Relaxed point defects in RuO4 (P-43n)

Each is one defect in a periodic cell, named by the atoms that it adds and removes. Nearby atoms may have rearranged, and its site needn't be the most stable one. Unless it was free, the lattice is the bulk crystal's, which may come from another functional.

One O vacancy (O63Ru16, charge +2), loosely relaxed in r2SCAN+rVV10:
79
Lattice="8.3081 8.3081 0 8.3081 0 -8.3081 0 8.3081 -8.3081" pbc="T T T"
O 9.266 9.311 -15.653
O 11.286 11.523 -15.603
O 13.649 13.504 -15.609
O 15.611 15.701 -15.611
O 11.511 9.301 -13.568
O 13.432 15.678 -13.566
O 9.329 7.244 -13.489
O 7.214 9.682 -13.549
O 11.506 13.437 -13.456
O 13.424 11.458 -13.42
O 15.653 13.649 -13.413
Ru 8.342 6.322 -12.48
Ru 7.822 10.811 -12.49
Ru 12.502 12.49 -12.468
O 9.332 10.296 -12.017
O 13.509 13.477 -11.558
O 9.293 5.359 -11.48
O 7.404 7.373 -11.545
O 15.65 11.279 -11.475
O 11.475 7.375 -11.356
O 5.057 9.252 -11.393
O 13.442 9.302 -11.352
O 11.504 11.597 -11.432
O 11.451 15.595 -11.346
O 9.635 13.866 -11.19
O 6.894 10.89 -11.114
Ru 4.116 8.279 -10.388
Ru 12.459 8.337 -10.384
O 5.121 7.331 -9.431
O 13.436 7.351 -9.428
O 3.147 9.253 -9.422
O 11.485 9.317 -9.42
O 9.441 11.608 -9.369
O 7.151 13.31 -9.387
O 9.451 3.211 -9.337
O 7.179 5.128 -9.35
O 11.382 5.156 -9.255
O 9.296 7.372 -9.31
O 7.328 9.289 -9.271
O 15.609 9.308 -9.27
O 13.535 11.513 -9.276
O 9.213 15.644 -9.287
O 5.149 11.452 -9.126
O 11.418 13.501 -9.144
Ru 8.276 0.029 -8.301
Ru 6.242 4.164 -8.341
Ru 10.373 4.186 -8.324
Ru 8.322 8.314 -8.314
Ru 6.211 12.445 -8.274
Ru 10.381 12.498 -8.276
O 7.238 3.18 -7.39
O 9.357 5.161 -7.384
O 5.331 5.146 -7.319
O 7.38 7.315 -7.336
O 9.296 9.285 -7.344
O 7.204 11.488 -7.313
O 11.28 11.462 -7.304
O 9.381 13.447 -7.312
O 3.17 7.344 -7.187
O 11.494 7.331 -7.209
O 5.135 9.271 -7.205
O 13.408 9.336 -7.166
Ru 4.16 8.308 -6.228
Ru 12.44 8.323 -6.229
O 9.273 6.824 -5.264
O 5.135 7.321 -5.266
O 11.431 9.257 -5.255
O 7.304 9.385 -5.166
O 3.247 5.112 -5.142
O 9.296 11.283 -5.092
O 5.281 3.226 -5.034
O 8.014 4.272 -4.813
Ru 8.29 10.309 -4.16
Ru 4.18 4.159 -4.125
Ru 8.546 5.898 -4.091
O 7.264 6.731 -3.443
O 3.181 3.155 -3.227
O 9.222 9.26 -3.215
O 5.088 5.123 -3.084

One O vacancy (O63Ru16), loosely relaxed in r2SCAN+rVV10:
79
Lattice="8.3081 8.3081 0 8.3081 0 -8.3081 0 8.3081 -8.3081" pbc="T T T"
O 15.48 15.576 -15.784
O 11.384 11.502 -15.623
O 13.646 13.52 -15.614
O 11.496 9.304 -13.561
O 15.661 13.607 -13.464
O 13.439 15.668 -13.537
O 9.291 7.245 -13.446
O 7.356 9.429 -13.416
O 9.3 11.369 -13.417
O 13.451 11.511 -13.432
O 11.496 13.448 -13.41
Ru 8.323 6.263 -12.482
Ru 8.328 10.396 -12.442
Ru 12.481 12.476 -12.448
O 9.301 5.292 -11.513
O 7.343 7.216 -11.496
O 9.31 9.43 -11.472
O 7.356 11.361 -11.461
O 15.665 11.388 -11.493
O 11.519 11.493 -11.475
O 13.454 13.448 -11.478
O 11.569 7.307 -11.362
O 9.315 13.642 -11.416
O 5.11 9.296 -11.318
O 13.51 9.302 -11.281
O 11.469 15.654 -11.319
Ru 4.135 8.321 -10.351
Ru 12.502 8.296 -10.373
O 15.542 9.142 -9.459
O 5.114 7.346 -9.386
O 13.584 7.313 -9.432
O 3.162 9.294 -9.381
O 11.54 9.262 -9.388
O 9.142 15.5 -9.37
O 7.233 5.106 -9.273
O 11.352 5.151 -9.259
O 9.29 7.345 -9.281
O 7.338 9.285 -9.273
O 9.429 11.515 -9.281
O 13.599 11.469 -9.274
O 5.264 11.584 -9.309
O 11.392 13.438 -9.258
O 7.2 13.593 -9.284
O 9.434 3.181 -9.248
Ru 6.267 4.128 -8.299
Ru 10.399 4.163 -8.282
Ru 8.317 8.314 -8.305
Ru 6.249 12.511 -8.31
Ru 10.411 12.467 -8.295
O 7.235 3.148 -7.332
O 5.305 5.105 -7.32
O 9.43 5.127 -7.296
O 7.349 7.336 -7.332
O 9.288 9.287 -7.333
O 7.224 11.541 -7.341
O 11.367 11.472 -7.33
O 9.451 13.441 -7.313
O 11.507 7.336 -7.183
O 3.192 7.353 -7.187
O 5.132 9.31 -7.194
O 13.434 9.3 -7.173
Ru 4.165 8.33 -6.223
Ru 12.463 8.323 -6.207
O 5.15 7.364 -5.255
O 11.473 9.291 -5.25
O 9.286 11.364 -5.151
O 5.134 3.167 -5.112
O 3.206 5.13 -5.146
O 9.271 7.228 -5.079
O 7.338 9.425 -5.108
O 7.319 5.256 -5.049
Ru 4.162 4.157 -4.157
Ru 8.322 10.408 -4.156
Ru 8.308 6.244 -4.114
O 3.173 3.204 -3.183
O 5.134 5.129 -3.185
O 9.305 9.45 -3.181
O 7.326 7.186 -3.035
Ru 7.498 7.505 -0.811

One O vacancy (O63Ru16, charge +1, atomic moments summing to 0.9 μB), loosely relaxed in r2SCAN+rVV10:
79
Lattice="8.3081 8.3081 0 8.3081 0 -8.3081 0 8.3081 -8.3081" pbc="T T T"
O 9.247 9.336 -15.612
O 11.348 11.476 -15.646
O 13.552 13.463 -15.633
O 15.657 15.658 -15.641
O 11.498 9.294 -13.585
O 13.464 15.672 -13.6
O 9.373 7.119 -13.504
O 11.479 13.42 -13.451
O 13.455 11.505 -13.439
O 15.623 13.632 -13.394
O 7.233 9.462 -13.293
Ru 8.354 6.271 -12.485
Ru 12.459 12.46 -12.473
Ru 7.529 9.674 -11.649
O 9.26 5.302 -11.464
O 7.445 7.41 -11.545
O 15.65 11.325 -11.489
O 11.493 11.472 -11.514
O 9.289 13.471 -11.519
O 13.413 13.451 -11.493
O 11.469 7.358 -11.367
O 13.456 9.273 -11.376
O 9.189 9.471 -11.443
O 11.588 15.728 -11.403
O 5.388 9.268 -11.336
O 7.2 11.288 -11.301
Ru 4.259 8.335 -10.401
Ru 12.467 8.32 -10.404
O 3.315 9.35 -9.465
O 7.374 9.256 -9.471
O 5.137 7.306 -9.409
O 13.426 7.334 -9.434
O 11.503 9.31 -9.44
O 9.432 3.178 -9.306
O 7.202 5.137 -9.329
O 11.359 5.127 -9.283
O 9.362 7.366 -9.282
O 15.647 9.287 -9.286
O 5.288 11.5 -9.27
O 9.402 11.502 -9.281
O 13.575 11.489 -9.302
O 11.336 13.458 -9.31
O 9.331 15.703 -9.252
O 7.203 13.468 -9.248
Ru 8.333 8.32 -8.363
Ru 8.317 0.033 -8.295
Ru 10.388 4.148 -8.315
Ru 6.238 4.163 -8.341
Ru 6.23 12.492 -8.282
Ru 10.385 12.48 -8.323
O 7.207 3.199 -7.36
O 5.273 5.149 -7.373
O 7.33 7.357 -7.43
O 9.244 9.32 -7.377
O 11.364 11.504 -7.363
O 9.409 5.119 -7.347
O 7.197 11.527 -7.296
O 9.431 13.45 -7.33
O 3.206 7.374 -7.238
O 11.48 7.355 -7.207
O 5.164 9.31 -7.201
O 13.423 9.311 -7.227
Ru 12.467 8.329 -6.252
Ru 4.174 8.333 -6.246
O 5.138 7.342 -5.286
O 11.505 9.298 -5.264
O 5.129 3.199 -5.137
O 3.162 5.132 -5.133
O 7.332 5.179 -5.143
O 9.278 7.123 -5.145
O 7.359 9.388 -5.136
O 9.284 11.35 -5.129
Ru 4.151 4.168 -4.167
Ru 8.312 6.143 -4.171
Ru 8.322 10.364 -4.157
O 3.198 3.18 -3.187
O 5.117 5.145 -3.195
O 7.35 7.111 -3.185
O 9.309 9.401 -3.19
